Relaxed structures from a DFT study of the Σ17 (334)[1-10] symmetric tilt grain boundary in bcc Fe

They can include metastable forms and reference structures, such as a clean host or a free molecule. Learned potentials proposed many of the starting structures, and made any amorphous part.

One form of the boundary (Fe54, net moment 144.1 μB), relaxed in r2SCAN:
{"group": "Cmc2_1", "cell": {"a": 4.054, "b": 11.819, "c": 26.968}, "sites": [["Fe", "4a", 0, 0.0027, 0.4921], ["Fe", "4a", 0, 0.0273, 0.0835], ["Fe", "4a", 0, 0.0325, 0.4007], ["Fe", "4a", 0, 0.0551, 0.1789], ["Fe", "4a", 0, 0.0589, 0.305], ["Fe", "4a", 0, 0.1321, 0.7423], ["Fe", "4a", 0, 0.1477, 0.8307], ["Fe", "4a", 0, 0.1523, 0.6538], ["Fe", "4a", 0, 0.175, 0.92], ["Fe", "4a", 0, 0.1802, 0.5644], ["Fe", "4a", 0, 0.2032, 0.0109], ["Fe", "4a", 0, 0.2084, 0.4734], ["Fe", "4a", 0, 0.2303, 0.1029], ["Fe", "4a", 0, 0.2353, 0.3813], ["Fe", "4a", 0, 0.2553, 0.1959], ["Fe", "4a", 0, 0.2587, 0.2882], ["Fe", "4a", 0, 0.3443, 0.7418], ["Fe", "4a", 0, 0.354, 0.8423], ["Fe", "4a", 0, 0.3586, 0.6417], ["Fe", "4a", 0, 0.3796, 0.9363], ["Fe", "4a", 0, 0.3849, 0.5479], ["Fe", "4a", 0, 0.4086, 0.0272], ["Fe", "4a", 0, 0.4139, 0.4571], ["Fe", "4a", 0, 0.437, 0.1157], ["Fe", "4a", 0, 0.4421, 0.3687], ["Fe", "4a", 0, 0.4576, 0.2009], ["Fe", "4a", 0, 0.4609, 0.2834]]}

One form of the boundary (Fe98, net moment 263 μB), relaxed in r2SCAN:
98
Lattice="8.1077 0 0 2.0269 5.9094 0 0 0 24.5313" pbc="T T T"
Fe 4.059 5.728 0.237
Fe 8.107 5.767 0.281
Fe 2.038 2.246 0.699
Fe 6.07 2.267 0.762
Fe 2.028 4.696 1.268
Fe 6.081 4.699 1.284
Fe 4.053 1.211 1.699
Fe 8.107 1.213 1.715
Fe 4.064 3.642 2.222
Fe 8.096 3.664 2.284
Fe 2.028 0.142 2.702
Fe 6.076 0.181 2.747
Fe 2.029 2.582 3.1
Fe 6.076 2.619 3.238
Fe 2.024 5.018 3.75
Fe 6.08 5.028 3.768
Fe 4.055 1.545 4.126
Fe 8.1 1.544 4.131
Fe 4.093 3.979 4.757
Fe 8.064 4.003 4.793
Fe 2.021 0.461 5.159
Fe 6.077 0.531 5.208
Fe 2.018 2.887 5.406
Fe 6.079 2.976 5.817
Fe 2.009 5.313 6.315
Fe 6.083 5.387 6.32
Fe 4.001 1.876 6.471
Fe 8.144 1.851 6.474
Fe 2.012 0.676 7.625
Fe 6.073 0.881 7.625
Fe 2.017 3.139 7.625
Fe 4.233 4.174 7.625
Fe 7.941 4.236 7.625
Fe 4.001 1.876 8.778
Fe 8.144 1.851 8.776
Fe 2.009 5.313 8.934
Fe 6.083 5.387 8.929
Fe 6.079 2.976 9.433
Fe 2.018 2.887 9.843
Fe 6.077 0.531 10.041
Fe 2.021 0.461 10.09
Fe 4.093 3.979 10.492
Fe 8.064 4.003 10.456
Fe 4.055 1.545 11.123
Fe 8.1 1.544 11.118
Fe 2.024 5.018 11.499
Fe 6.08 5.028 11.481
Fe 6.076 2.619 12.011
Fe 2.029 2.582 12.149
Fe 2.028 0.142 12.547
Fe 6.076 0.181 12.502
Fe 4.064 3.642 13.027
Fe 8.096 3.664 12.965
Fe 4.053 1.211 13.55
Fe 8.107 1.213 13.534
Fe 2.028 4.696 13.981
Fe 6.081 4.699 13.965
Fe 2.038 2.246 14.55
Fe 6.07 2.267 14.488
Fe 4.059 5.728 15.013
Fe 8.107 5.767 14.968
Fe 8.106 3.327 15.366
Fe 4.059 3.29 15.504
Fe 4.055 0.882 16.034
Fe 8.111 0.891 16.016
Fe 2.035 4.365 16.396
Fe 6.08 4.364 16.392
Fe 6.042 1.93 17.023
Fe 2.071 1.906 17.059
Fe 8.114 5.448 17.425
Fe 4.058 5.379 17.474
Fe 8.116 3.023 17.672
Fe 4.056 2.933 18.082
Fe 4.052 0.523 18.586
Fe 8.126 0.596 18.581
Fe 6.134 4.033 18.737
Fe 1.991 4.058 18.739
Fe 2.194 1.673 19.89
Fe 5.901 1.735 19.89
Fe 8.118 2.77 19.89
Fe 4.062 5.029 19.89
Fe 8.123 5.234 19.89
Fe 6.134 4.033 21.043
Fe 1.991 4.058 21.041
Fe 4.052 0.523 21.194
Fe 8.126 0.596 21.2
Fe 4.056 2.933 21.698
Fe 8.116 3.023 22.109
Fe 4.058 5.379 22.307
Fe 8.114 5.448 22.356
Fe 2.071 1.906 22.721
Fe 6.042 1.93 22.758
Fe 2.035 4.365 23.384
Fe 6.08 4.364 23.389
Fe 4.055 0.882 23.747
Fe 8.111 0.891 23.765
Fe 4.059 3.29 24.277
Fe 8.106 3.327 24.415

One form of the boundary (Fe108, net moment 288.5 μB), relaxed in r2SCAN:
108
Lattice="8.1077 0 0 2.0269 5.9094 0 0 0 26.9746" pbc="T T T"
Fe 2.027 4.745 0.208
Fe 6.084 4.744 0.197
Fe 4.057 1.273 0.748
Fe 8.107 1.275 0.76
Fe 4.056 3.694 1.196
Fe 8.108 3.699 1.202
Fe 2.027 0.23 1.705
Fe 6.084 0.233 1.714
Fe 2.028 2.647 2.229
Fe 6.083 2.648 2.218
Fe 2.025 5.081 2.626
Fe 6.085 5.082 2.614
Fe 4.067 1.6 3.236
Fe 8.096 1.606 3.251
Fe 4.049 4.021 3.628
Fe 8.113 4.039 3.641
Fe 2.023 0.568 4.166
Fe 6.086 0.583 4.265
Fe 2.021 2.928 4.741
Fe 6.087 2.992 4.703
Fe 2.064 5.375 4.971
Fe 6.042 5.391 4.951
Fe 4.124 1.827 5.854
Fe 8.046 1.866 5.894
Fe 4.045 4.274 6.031
Fe 8.115 4.378 6.016
Fe 2.029 0.793 6.774
Fe 2.025 3.117 7.245
Fe 6.079 3.099 7.213
Fe 2.034 5.49 7.23
Fe 6.074 5.478 7.209
Fe 6.079 0.762 7.691
Fe 8.096 4.215 8.395
Fe 4.059 4.307 8.416
Fe 3.982 1.793 8.583
Fe 8.181 1.764 8.624
Fe 1.984 5.294 9.485
Fe 6.115 5.281 9.466
Fe 6.071 2.835 9.717
Fe 2.03 2.896 9.753
Fe 2.028 0.482 10.185
Fe 6.074 0.471 10.285
Fe 4.054 3.935 10.795
Fe 8.101 3.917 10.806
Fe 4.039 1.503 11.202
Fe 8.117 1.497 11.217
Fe 2.027 4.975 11.826
Fe 6.076 4.972 11.814
Fe 2.025 2.542 12.229
Fe 6.078 2.541 12.222
Fe 2.026 0.124 12.73
Fe 6.077 0.121 12.74
Fe 4.051 3.592 13.241
Fe 8.107 3.587 13.247
Fe 4.05 1.166 13.684
Fe 8.107 1.164 13.695
Fe 2.027 4.634 14.247
Fe 6.077 4.636 14.236
Fe 2.026 2.21 14.69
Fe 6.078 2.215 14.684
Fe 4.051 5.676 15.202
Fe 8.107 5.68 15.192
Fe 4.052 3.262 15.706
Fe 8.107 3.262 15.716
Fe 4.05 0.828 16.101
Fe 8.109 0.829 16.113
Fe 2.038 4.303 16.739
Fe 6.068 4.309 16.723
Fe 2.021 1.87 17.129
Fe 6.086 1.888 17.116
Fe 8.112 5.341 17.654
Fe 4.049 5.326 17.752
Fe 4.047 2.917 18.191
Fe 8.114 2.981 18.228
Fe 4.093 0.518 18.438
Fe 8.071 0.534 18.458
Fe 6.01 4.083 19.341
Fe 2.089 4.043 19.381
Fe 2.02 1.531 19.503
Fe 6.089 1.635 19.518
Fe 8.105 5.117 20.261
Fe 4.061 0.431 20.696
Fe 8.101 0.419 20.717
Fe 4.056 2.81 20.701
Fe 8.11 2.792 20.732
Fe 4.056 5.148 21.179
Fe 6.076 1.602 21.903
Fe 2.038 1.695 21.883
Fe 1.953 4.146 22.111
Fe 6.152 4.116 22.071
Fe 4.019 0.629 22.954
Fe 8.151 0.615 22.972
Fe 8.104 3.013 23.24
Fe 4.064 3.074 23.204
Fe 8.106 5.427 23.672
Fe 4.061 5.438 23.772
Fe 2.034 1.992 24.294
Fe 6.08 1.974 24.282
Fe 2.017 4.412 24.704
Fe 6.095 4.407 24.689
Fe 4.059 0.937 25.301
Fe 8.107 0.934 25.313
Fe 4.057 3.368 25.709
Fe 8.109 3.367 25.717
Fe 4.057 5.789 26.228
Fe 8.108 5.785 26.217
Fe 2.028 2.323 26.735
Fe 6.084 2.318 26.728

The cleaved cell (Fe98, net moment 265.8 μB), relaxed in r2SCAN:
98
Lattice="8.1077 0 0 2.0269 5.9094 0 0 0 37.5313" pbc="T T F"
Fe 4.058 1.837 6.933
Fe 8.107 1.843 6.935
Fe 2.03 5.298 7.324
Fe 6.076 5.3 7.323
Fe 2.033 2.91 7.839
Fe 6.077 2.915 7.837
Fe 2.027 0.533 8.208
Fe 6.082 0.537 8.196
Fe 4.054 3.997 8.641
Fe 8.11 4.002 8.617
Fe 8.11 1.542 9.249
Fe 4.055 1.539 9.253
Fe 2.03 5.029 9.708
Fe 6.082 5.028 9.705
Fe 2.034 2.599 10.236
Fe 6.078 2.6 10.23
Fe 2.03 0.16 10.712
Fe 6.083 0.171 10.696
Fe 8.112 3.654 11.144
Fe 4.055 3.642 11.198
Fe 4.055 1.205 11.709
Fe 8.113 1.212 11.699
Fe 2.033 4.696 12.156
Fe 6.082 4.692 12.152
Fe 2.043 2.251 12.679
Fe 6.072 2.26 12.67
Fe 8.11 5.758 13.144
Fe 4.06 5.731 13.176
Fe 8.113 3.319 13.532
Fe 4.058 3.284 13.667
Fe 4.056 0.875 14.198
Fe 8.113 0.884 14.184
Fe 2.039 4.357 14.565
Fe 6.081 4.355 14.565
Fe 2.075 1.902 15.215
Fe 6.042 1.921 15.205
Fe 4.059 5.372 15.639
Fe 8.114 5.437 15.596
Fe 8.121 3.014 15.839
Fe 4.053 2.929 16.247
Fe 4.05 0.521 16.75
Fe 8.126 0.59 16.746
Fe 6.132 4.03 16.903
Fe 1.99 4.054 16.906
Fe 2.19 1.669 18.057
Fe 5.896 1.729 18.071
Fe 8.112 2.764 18.054
Fe 4.059 5.024 18.062
Fe 8.121 5.229 18.058
Fe 1.987 4.047 19.205
Fe 6.129 4.025 19.206
Fe 4.045 0.513 19.359
Fe 8.124 0.587 19.364
Fe 4.05 2.923 19.865
Fe 8.113 3.008 20.271
Fe 4.054 5.372 20.478
Fe 8.11 5.436 20.521
Fe 2.068 1.899 20.904
Fe 6.038 1.919 20.925
Fe 2.032 4.355 21.548
Fe 6.075 4.35 21.547
Fe 4.051 0.869 21.915
Fe 8.108 0.881 21.934
Fe 4.052 3.277 22.439
Fe 8.106 3.312 22.569
Fe 4.055 5.724 22.934
Fe 8.105 5.753 22.965
Fe 2.036 2.241 23.428
Fe 6.068 2.251 23.451
Fe 2.026 4.694 23.961
Fe 6.079 4.687 23.963
Fe 4.051 1.208 24.41
Fe 8.107 1.214 24.43
Fe 4.051 3.637 24.911
Fe 8.106 3.651 24.964
Fe 2.024 0.158 25.396
Fe 6.079 0.171 25.42
Fe 2.028 2.594 25.878
Fe 6.076 2.598 25.913
Fe 2.026 5.036 26.419
Fe 6.077 5.03 26.394
Fe 4.049 1.556 26.863
Fe 8.105 1.559 26.876
Fe 4.061 3.991 27.366
Fe 8.095 4.003 27.394
Fe 2.004 0.492 27.853
Fe 6.091 0.52 27.871
Fe 2.037 2.955 28.305
Fe 6.062 2.953 28.469
Fe 6.065 5.437 28.825
Fe 2.021 5.381 29.013
Fe 3.968 1.886 29.322
Fe 8.181 1.95 29.282
Fe 4.164 4.25 29.791
Fe 7.974 4.322 29.815
Fe 6.151 0.921 30.155
Fe 1.975 0.773 30.27
Fe 1.996 3.286 30.598

The cleaved cell (Fe98, net moment 266.2 μB), relaxed in r2SCAN:
98
Lattice="8.1077 0 0 2.0269 5.9094 0 0 0 37.5313" pbc="T T F"
Fe 1.968 5.678 6.687
Fe 1.982 3.22 7.086
Fe 2.095 0.76 7.509
Fe 6.053 0.996 7.56
Fe 4.067 4.267 7.937
Fe 8.041 4.356 7.905
Fe 8.183 1.883 8.405
Fe 3.979 1.917 8.521
Fe 6.065 5.426 8.919
Fe 2.019 5.354 8.965
Fe 6.09 2.975 9.277
Fe 2.012 2.934 9.467
Fe 2.031 0.487 9.946
Fe 6.076 0.53 9.902
Fe 4.061 3.973 10.418
Fe 8.095 3.99 10.373
Fe 4.056 1.548 10.927
Fe 8.104 1.552 10.895
Fe 2.025 5.023 11.404
Fe 6.084 5.019 11.376
Fe 2.028 2.583 11.904
Fe 6.082 2.597 11.863
Fe 2.033 0.145 12.393
Fe 6.08 0.167 12.36
Fe 8.109 3.64 12.815
Fe 4.056 3.624 12.878
Fe 4.056 1.198 13.376
Fe 8.11 1.205 13.352
Fe 2.029 4.68 13.837
Fe 6.083 4.677 13.817
Fe 6.072 2.241 14.336
Fe 2.04 2.228 14.359
Fe 8.107 5.743 14.82
Fe 4.06 5.712 14.856
Fe 8.11 3.3 15.214
Fe 4.056 3.266 15.348
Fe 8.111 0.87 15.849
Fe 4.054 0.859 15.873
Fe 2.036 4.343 16.241
Fe 6.079 4.339 16.236
Fe 2.071 1.887 16.885
Fe 6.04 1.907 16.864
Fe 4.056 5.36 17.312
Fe 8.112 5.424 17.267
Fe 8.117 2.996 17.513
Fe 4.052 2.911 17.926
Fe 4.048 0.502 18.434
Fe 8.125 0.578 18.425
Fe 1.988 4.037 18.585
Fe 6.13 4.012 18.578
Fe 2.19 1.666 19.729
Fe 5.898 1.724 19.729
Fe 8.113 2.76 19.73
Fe 4.058 5.021 19.729
Fe 8.12 5.224 19.73
Fe 6.13 4.035 20.879
Fe 1.988 4.057 20.886
Fe 4.047 0.525 21.044
Fe 8.126 0.594 21.043
Fe 4.051 2.934 21.542
Fe 8.118 3.021 21.943
Fe 4.056 5.379 22.151
Fe 8.112 5.444 22.192
Fe 2.071 1.909 22.576
Fe 6.04 1.926 22.581
Fe 2.035 4.366 23.233
Fe 6.078 4.36 23.219
Fe 4.052 0.881 23.59
Fe 8.112 0.893 23.606
Fe 4.053 3.291 24.124
Fe 8.112 3.327 24.249
Fe 4.055 5.738 24.617
Fe 8.109 5.762 24.647
Fe 2.039 2.258 25.114
Fe 6.07 2.259 25.104
Fe 6.078 4.694 25.629
Fe 2.033 4.706 25.653
Fe 4.052 1.205 26.076
Fe 8.113 1.216 26.082
Fe 4.049 3.645 26.584
Fe 8.116 3.656 26.635
Fe 2.018 0.169 27.096
Fe 6.094 0.162 27.103
Fe 6.07 2.586 27.533
Fe 2.042 2.62 27.569
Fe 6.079 5.024 28.055
Fe 2.035 5.04 28.212
Fe 4.047 1.524 28.531
Fe 8.118 1.569 28.497
Fe 4.108 3.968 29.067
Fe 8.055 3.953 29.114
Fe 1.964 0.528 29.602
Fe 6.165 0.474 29.582
Fe 6.054 2.861 29.939
Fe 2.053 3.031 29.989
Fe 6.086 5.273 30.425
Fe 4.04 1.778 30.844
Fe 8.102 1.905 30.786
